Relaxed structures: P3121 Te(10-10) on Pnma PbCl2(101)

2 cells of Te(10-10) on 1 of PbCl2(101), with [1-210] along [010]; the film is strained by +1.3% and −0.8% in the plane and +0.2% along its normal. The learned potential PET-MAD placed the film on the substrate, for up to three pairs of terminations. DFT then relaxed up to 6 Å on each side of the interface, with the rest of the substrate held and the rest of the film rigid, and the same atoms of each slab alone.

The interface (Cl32Pb16Te36), relaxed in r2SCAN+rVV10:
84
Lattice="4.524 0 0 0 11.8001 0 0 0 60.48" pbc="T T F"
Cl 1.132 4.398 7.233
Cl 1.126 11.04 7.852
Pb 3.372 9.362 8.089
Cl 3.39 1.83 8.858
Pb 3.388 4.557 8.878
Cl 1.131 7.586 9.013
Pb 1.123 1.069 10.602
Cl 3.391 10.049 10.635
Cl 1.13 3.827 10.972
Cl 3.39 6.485 11.483
Pb 1.124 8.144 11.858
Cl 3.389 1.556 12.403
Cl 1.131 10.92 13.149
Pb 3.393 4.287 13.718
Cl 1.131 6.062 14.02
Cl 3.393 8.683 14.594
Cl 1.131 2.573 14.845
Pb 3.393 11.532 14.842
Cl 3.393 5.036 16.478
Pb 1.131 7.878 16.481
Cl 1.131 10.727 16.729
Cl 3.393 1.548 17.303
Pb 1.131 3.323 17.605
Cl 3.393 8.49 18.174
Cl 1.131 6.067 18.955
Pb 3.393 11.235 19.524
Cl 1.131 1.209 19.826
Cl 3.393 3.83 20.4
Pb 3.393 6.68 20.648
Cl 1.131 9.521 20.651
Cl 3.393 0.184 22.284
Pb 1.131 3.025 22.287
Cl 1.131 5.875 22.535
Cl 3.393 8.496 23.109
Pb 1.131 10.27 23.411
Cl 3.393 3.638 23.98
Cl 1.133 1.224 24.742
Pb 3.386 6.374 25.311
Cl 1.128 8.095 25.64
Cl 3.404 10.777 26.149
Pb 3.395 1.796 26.498
Cl 1.144 4.554 26.523
Cl 3.378 7.011 28.103
Pb 1.189 10.032 28.106
Cl 1.126 0.968 28.259
Cl 3.4 3.571 29.233
Pb 1.232 5.29 29.192
Cl 3.445 10.185 29.798
Te 2.878 1.247 31.704
Te 2.885 7.198 31.802
Te 1.183 3.248 32.659
Te 1.14 9.215 32.775
Te 2.937 5.203 33.772
Te 2.955 11.153 33.76
Te 0.704 1.311 35.625
Te 0.704 7.21 35.618
Te 3.451 3.277 36.644
Te 3.451 9.177 36.644
Te 0.714 5.237 37.667
Te 0.714 11.137 37.667
Te 2.977 1.312 39.479
Te 2.977 7.212 39.479
Te 1.189 3.277 40.519
Te 1.189 9.177 40.519
Te 2.976 5.237 41.542
Te 2.976 11.137 41.542
Te 0.715 1.312 43.354
Te 0.715 7.212 43.354
Te 3.451 3.277 44.394
Te 3.451 9.177 44.394
Te 0.714 5.237 45.417
Te 0.714 11.137 45.417
Te 2.977 1.312 47.228
Te 2.977 7.212 47.228
Te 1.189 3.277 48.269
Te 1.189 9.177 48.269
Te 2.963 5.25 49.274
Te 2.963 11.15 49.274
Te 0.7 1.379 51.157
Te 0.7 7.279 51.157
Te 3.47 3.328 52.285
Te 3.47 9.228 52.285
Te 0.626 5.33 53.195
Te 0.626 11.23 53.195

The strained slab of P3121 Te(10-10) alone (Te36), relaxed in r2SCAN+rVV10:
36
Lattice="4.524 0 0 0 11.8001 0 0 0 34.56" pbc="T T F"
Te 2.908 1.255 6.571
Te 2.908 7.154 6.571
Te 1.204 3.248 7.518
Te 1.204 9.148 7.518
Te 2.973 5.208 8.583
Te 2.973 11.109 8.583
Te 0.713 1.322 10.447
Te 0.713 7.222 10.447
Te 3.466 3.295 11.473
Te 3.466 9.195 11.473
Te 0.729 5.255 12.496
Te 0.729 11.155 12.496
Te 2.992 1.329 14.307
Te 2.992 7.23 14.307
Te 1.204 3.295 15.348
Te 1.204 9.195 15.348
Te 2.991 5.255 16.371
Te 2.991 11.155 16.371
Te 0.73 1.329 18.182
Te 0.73 7.23 18.182
Te 3.466 3.295 19.223
Te 3.466 9.195 19.223
Te 0.729 5.255 20.246
Te 0.729 11.155 20.246
Te 2.992 1.329 22.057
Te 2.992 7.23 22.057
Te 1.204 3.295 23.098
Te 1.204 9.195 23.098
Te 2.978 5.268 24.103
Te 2.978 11.168 24.103
Te 0.715 1.397 25.985
Te 0.715 7.297 25.985
Te 3.485 3.346 27.114
Te 3.485 9.246 27.114
Te 0.641 5.348 28.024
Te 0.641 11.248 28.024
